Relaxed point defects in Pt5Cd3 (Pmmm)

Each is one defect in a periodic cell, named by the atoms that it adds and removes. Nearby atoms may have rearranged, and its site needn't be the most stable one. Unless it was free, the lattice is the bulk crystal's, which may come from another functional.

One interstitial B atom (BCd6Pt10), relaxed in r2SCAN with the lattice free:
17
Lattice="-4.1245 0 -3.9978 0 0 -7.9957 0 -8.2982 19.9892" pbc="T T T"
Pt -4.102 -2.086 -5.977
Cd -2.039 -2 -3.978
Pt -4.102 -2.129 -1.979
Cd -4.102 -4.131 0.019
Cd -2.039 -2 0.019
Pt -2.039 -4.131 2.018
Cd -4.102 -4.131 4.017
Pt -4.102 -6.177 6.016
Pt -2.039 -4.131 6.016
Cd -2.039 -6.262 8.015
B -4.102 -8.28 10.014
Pt -4.102 -6.133 10.014
Cd -2.039 -6.262 12.013
Pt -4.102 -8.28 12.103
Pt -2.087 -8.28 14.012
Pt -4.102 -8.28 15.921
Pt -1.992 -8.28 18.01
